Relaxed structures: Pnma SrTa2O6(101) on P21/c Ba2TiO4(001)

1 cell of SrTa2O6(101) on 2 of Ba2TiO4(001), with [010] along [010]; the film is strained by +0.4% and −1.3% in the plane and +0.6% along its normal. The learned potential PET-MAD placed the film on the substrate, for up to three pairs of terminations. DFT then relaxed up to 6 Å on each side of the interface, with the rest of the substrate held and the rest of the film rigid, and the same atoms of each slab alone.

The interface (32 Ba, 160 O, 16 Sr, 32 Ta and 16 Ti atoms), relaxed in r2SCAN+rVV10:
256
Lattice="0 7.6536 0 -12.191 0 0 0 0 53.76" pbc="T T F"
Ba -12.12 3.525 6.652
Ba -6.025 3.525 6.652
O -7.677 1.7 7.06
O -1.581 1.7 7.06
O -10.683 1.336 7.172
O -4.588 1.336 7.172
O -9.591 3.996 7.671
O -3.496 3.996 7.671
O -6.742 5.918 7.737
O -0.647 5.918 7.737
Ti -9.234 2.198 7.792
Ti -3.138 2.198 7.792
Ba -9.338 6.546 7.863
Ba -3.242 6.546 7.863
Ba -6.311 1.068 9.329
Ba -0.216 1.068 9.329
O -12.187 3.618 9.334
O -6.091 3.618 9.334
Ti -6.415 5.392 9.42
Ti -0.319 5.392 9.42
O -9.06 1.499 9.49
O -2.964 1.499 9.49
O -11.006 6.275 9.988
O -4.91 6.275 9.988
O -7.853 5.856 10.45
O -1.757 5.856 10.45
Ba -9.692 3.822 10.716
Ba -3.596 3.822 10.716
Ba -9.459 0.004 11.788
Ba -3.363 0.004 11.788
O -11.251 2.032 11.91
O -5.156 2.032 11.91
O -8.1 2.486 12.415
O -2.005 2.486 12.415
Ti -6.568 1.687 13.002
Ti -0.472 1.687 13.002
Ba -6.735 5.032 13.075
Ba -0.639 5.032 13.075
O -10.148 5.209 13.096
O -4.052 5.209 13.096
O -6.846 7.57 13.157
O -0.75 7.57 13.157
O -9.563 0.083 14.578
O -3.468 0.083 14.578
O -6.261 2.444 14.639
O -0.166 2.444 14.639
Ba -9.674 2.622 14.661
Ba -3.579 2.622 14.661
Ti -9.841 5.966 14.734
Ti -3.746 5.966 14.734
O -8.309 5.168 15.321
O -2.213 5.168 15.321
O -11.253 5.622 15.826
O -5.158 5.622 15.826
Ba -6.951 7.65 15.948
Ba -0.855 7.65 15.948
Ba -6.724 3.823 17.027
Ba -0.628 3.823 17.027
O -8.517 1.795 17.149
O -2.421 1.795 17.149
O -11.461 1.341 17.654
O -5.365 1.341 17.654
Ti -9.928 2.139 18.241
Ti -3.833 2.139 18.241
O -7.413 6.271 18.335
O -1.317 6.271 18.335
Ba -10.095 6.448 18.314
Ba -4 6.448 18.314
O -10.206 3.91 18.397
O -4.111 3.91 18.397
O -6.828 3.744 19.817
O -0.733 3.744 19.817
Ba -6.939 1.205 19.9
Ba -0.844 1.205 19.9
O -9.622 1.383 19.879
O -3.527 1.383 19.879
Ti -7.106 5.514 19.974
Ti -1.011 5.514 19.974
O -11.67 6.312 20.56
O -5.574 6.312 20.56
O -8.518 5.859 21.065
O -2.423 5.859 21.065
Ba -10.311 3.83 21.187
Ba -4.216 3.83 21.187
Ba -10.034 0.004 22.216
Ba -3.992 0.169 22.297
O -11.875 2.015 22.298
O -7.319 0.06 22.911
O -5.863 2.621 22.911
O -2.579 2.653 22.934
O -8.881 2.434 23.052
Ba -7.311 5.172 23.4
Ti -1.054 1.836 23.487
O -4.154 5.551 23.474
O -1.395 0.091 23.63
Ti -7.302 1.711 23.596
Ba -1.45 5.198 23.631
O -9.909 5.548 24.156
O -4.067 0.304 25.042
O -0.632 2.484 25.17
Ba -4.477 2.861 25.196
Ti -4.355 6.17 25.173
O -7.39 1.879 25.415
Ba -10.129 1.82 25.473
O -5.941 5.297 25.474
O -0.03 5.932 25.828
O -2.916 5.341 25.915
Ti -10.49 5.536 25.85
Ba -1.65 0.358 26.466
O -10.232 3.922 26.842
O -9.768 6.891 26.845
Sr -1.196 4.521 27.425
Ba -6.778 5.14 27.733
Sr -7.148 1.291 27.786
O -5.28 2.876 27.752
O -5.287 7.316 27.791
O -9.879 1.448 28.214
O -2.507 2.863 28.616
O -2.509 7.176 28.668
Ta -10.178 7.212 28.84
Ta -10.187 3.324 28.855
O -8.143 3.36 28.888
O -8.11 6.968 28.932
O -12.05 2.946 29.02
O -12.059 7.387 28.97
O -4.312 5.082 29.1
O -10.363 5.252 29.121
Ta -4.285 3.127 29.304
Ta -4.311 7.046 29.323
O -4.464 1.27 29.938
O -1.159 5.069 29.862
Ta -1.335 6.923 30.341
Ta -1.328 3.108 30.403
O -7.456 1.328 30.567
O -5.852 3.572 30.62
O -9.815 3.019 30.742
O -5.842 6.667 30.656
O -9.795 7.409 30.735
O -1.405 1.245 30.762
Ta -7.691 3.232 30.817
Ta -7.682 7.051 30.83
O -3.104 3.418 31.082
O -8.099 5.155 31.14
O -3.093 6.764 31.115
O -0.364 3.546 31.991
Sr -10.521 5.163 31.954
O -0.378 6.666 31.996
Sr -4.535 5.11 32.341
Sr -3.639 1.273 32.361
Sr -10 1.324 32.715
O -7.901 2.878 32.761
O -7.91 7.414 32.774
O -0.181 1.304 33.52
O -5.068 2.962 33.66
O -5.062 7.296 33.658
O -10.671 3.467 33.907
O -10.676 6.779 33.904
Ta -0.561 7.107 33.948
Ta -0.57 3.225 33.956
O -6.734 5.128 33.97
O -2.429 2.83 34.1
O -2.428 7.425 34.108
Ta -6.873 3.197 34.345
O -0.778 5.129 34.265
Ta -6.87 7.077 34.342
O -3.762 5.13 34.846
O -6.995 1.3 34.9
Ta -3.901 3.243 35.399
Ta -3.903 7.015 35.404
O -9.985 1.297 35.475
O -8.336 3.595 35.649
O -8.338 6.655 35.636
O -4.033 1.302 35.773
O -0.093 2.959 35.837
Ta -10.199 3.196 35.784
Ta -10.209 6.968 35.791
O -0.086 7.297 35.839
O -5.698 3.469 36.091
O -5.704 6.785 36.087
O -10.581 5.123 36.225
O -2.925 3.579 37.011
Sr -0.826 5.127 37.004
O -2.939 6.667 37.017
Sr -6.178 1.3 37.379
Sr -7.104 5.134 37.394
Sr -0.263 1.297 37.761
O -10.353 2.847 37.76
O -10.34 7.414 37.751
O -2.695 1.304 38.546
O -7.582 2.962 38.686
O -7.576 7.296 38.684
O -0.993 3.467 38.933
O -0.998 6.779 38.929
Ta -3.084 3.225 38.982
O -9.247 5.128 38.996
Ta -3.075 7.107 38.974
O -4.943 2.83 39.126
O -4.942 7.425 39.134
O -3.292 5.129 39.291
Ta -9.387 3.197 39.371
Ta -9.383 7.077 39.368
O -9.508 1.3 39.926
O -6.276 5.13 39.872
Ta -6.414 3.243 40.425
Ta -6.416 7.015 40.43
O -0.307 1.297 40.5
O -10.85 3.595 40.675
O -10.851 6.655 40.661
O -6.547 1.302 40.799
Ta -0.521 3.196 40.81
Ta -0.531 6.968 40.817
O -2.606 2.959 40.863
O -2.6 7.297 40.865
O -8.212 3.469 41.117
O -8.218 6.785 41.113
O -0.904 5.123 41.251
O -5.414 3.549 42.036
Sr -3.342 5.126 41.991
O -5.412 6.708 42.037
Sr -8.816 1.304 42.428
Sr -9.636 5.129 42.44
Sr -2.734 1.298 42.689
O -0.713 2.857 42.763
O -0.707 7.401 42.757
O -5.133 1.302 43.62
O -10.19 2.994 43.636
O -10.19 7.266 43.632
O -3.412 3.436 43.948
O -3.409 6.813 43.949
Ta -5.679 3.166 43.989
O -11.907 5.129 44.024
Ta -5.677 7.102 43.989
O -7.489 2.821 44.111
O -7.489 7.437 44.109
O -5.761 5.129 44.224
Ta -11.908 3.217 44.398
Ta -11.906 7.037 44.392
O -8.805 5.13 44.846
O -12.128 1.303 44.899
Ta -8.936 3.273 45.537
Ta -8.934 6.984 45.536
O -9.137 1.302 45.746
O -1.27 3.475 45.738
O -1.266 6.792 45.739
O -5.143 3.071 45.849
Ta -3.114 3.266 45.753
Ta -3.112 6.982 45.753
O -5.141 7.191 45.848
O -3.003 1.302 46.067
O -10.777 3.416 46.124
O -10.774 6.838 46.121
O -3.442 5.13 46.479
Sr -6.168 5.13 46.855
O -7.972 3.56 47.02
O -7.967 6.704 47.018
Sr -11.203 1.297 47.087

The strained slab of Pnma SrTa2O6(101) alone (96 O, 16 Sr and 32 Ta atoms), relaxed in r2SCAN+rVV10:
144
Lattice="0 7.6536 0 -12.191 0 0 0 0 33.6" pbc="T T F"
Sr -2.014 5.136 7.106
O -5.299 2.875 7.171
O -5.298 7.398 7.17
Sr -7.104 1.31 7.323
O -9.833 1.31 7.68
O -2.484 3.023 8.06
O -10.271 5.136 8.078
O -2.484 7.248 8.06
O -8.13 3.37 8.326
O -8.131 6.902 8.325
Ta -10.15 3.168 8.418
O -4.123 5.136 8.417
Ta -10.151 7.105 8.417
O -11.997 2.967 8.461
O -11.998 7.306 8.463
Ta -4.327 7.104 8.65
Ta -4.327 3.169 8.65
O -4.456 1.31 9.338
O -1.147 5.136 9.289
Ta -1.353 3.215 9.793
Ta -1.354 7.053 9.795
O -7.483 1.309 9.944
O -5.781 3.617 10.069
O -5.781 6.654 10.067
O -1.374 1.308 10.174
O -9.849 3.001 10.224
Ta -7.591 3.274 10.191
Ta -7.591 6.995 10.188
O -9.849 7.27 10.223
O -3.079 3.451 10.542
O -3.081 6.822 10.542
O -8.114 5.136 10.566
O -0.352 3.584 11.416
O -0.359 6.684 11.421
Sr -10.52 5.137 11.505
Sr -3.638 1.311 11.753
Sr -4.454 5.137 11.771
O -7.85 2.881 12.144
O -7.849 7.392 12.14
Sr -9.931 1.309 12.188
O -0.164 1.313 12.933
O -5.051 2.971 13.073
O -5.045 7.305 13.072
O -10.653 3.476 13.32
O -10.658 6.788 13.317
Ta -0.553 3.234 13.369
O -6.716 5.137 13.383
Ta -0.544 7.116 13.361
O -2.412 2.84 13.513
O -2.411 7.434 13.522
O -0.761 5.138 13.678
Ta -6.856 3.207 13.758
Ta -6.852 7.086 13.756
O -6.977 1.31 14.313
O -3.745 5.139 14.259
Ta -3.884 3.252 14.812
Ta -3.885 7.024 14.817
O -9.967 1.307 14.888
O -8.32 6.664 15.049
O -8.319 3.604 15.062
O -4.016 1.311 15.186
Ta -10.181 3.205 15.197
Ta -10.192 6.977 15.204
O -0.075 2.969 15.25
O -0.069 7.306 15.252
O -5.681 3.478 15.504
O -5.687 6.794 15.5
O -10.564 5.132 15.639
O -2.908 3.588 16.424
Sr -0.809 5.136 16.418
O -2.921 6.676 16.43
Sr -6.161 1.309 16.792
Sr -7.087 5.143 16.808
Sr -0.245 1.306 17.174
O -10.336 2.856 17.173
O -10.323 7.423 17.165
O -2.677 1.313 17.959
O -7.564 2.971 18.099
O -7.558 7.305 18.097
O -0.976 3.476 18.346
O -0.981 6.788 18.342
Ta -3.066 3.234 18.395
O -9.23 5.137 18.409
Ta -3.058 7.116 18.387
O -4.925 2.84 18.539
O -4.924 7.434 18.547
O -3.275 5.138 18.704
Ta -9.37 3.207 18.784
Ta -9.366 7.086 18.781
O -9.491 1.31 19.339
O -6.258 5.139 19.285
Ta -6.397 3.252 19.838
Ta -6.399 7.024 19.843
O -0.29 1.307 19.914
O -10.832 3.604 20.088
O -10.834 6.664 20.075
O -6.529 1.311 20.212
Ta -0.504 3.205 20.223
Ta -0.514 6.977 20.23
O -2.589 2.969 20.276
O -2.582 7.306 20.278
O -8.194 3.478 20.53
O -8.2 6.794 20.526
O -0.886 5.132 20.664
O -5.396 3.558 21.449
Sr -3.324 5.135 21.405
O -5.395 6.717 21.45
Sr -8.799 1.313 21.841
Sr -9.619 5.138 21.853
Sr -2.717 1.307 22.102
O -0.696 2.866 22.176
O -0.689 7.41 22.17
O -5.116 1.312 23.033
O -10.173 3.003 23.049
O -10.172 7.275 23.045
Ta -5.662 3.175 23.402
O -3.394 3.445 23.361
O -11.889 5.138 23.438
O -3.391 6.822 23.362
Ta -5.66 7.111 23.402
O -7.472 2.83 23.525
O -7.471 7.447 23.523
O -5.744 5.138 23.638
Ta -11.891 3.226 23.811
Ta -11.889 7.046 23.805
O -12.11 1.312 24.312
O -8.787 5.139 24.26
Ta -8.916 6.993 24.949
Ta -8.918 3.282 24.95
O -9.12 1.312 25.159
Ta -3.096 3.275 25.166
O -1.252 3.484 25.151
O -1.248 6.801 25.152
Ta -3.094 6.991 25.166
O -5.125 3.08 25.262
O -5.123 7.2 25.261
O -2.986 1.312 25.48
O -10.76 3.425 25.538
O -10.756 6.847 25.534
O -3.425 5.139 25.892
Sr -6.15 5.14 26.268
O -7.954 3.569 26.433
O -7.949 6.713 26.431
Sr -11.185 1.307 26.5
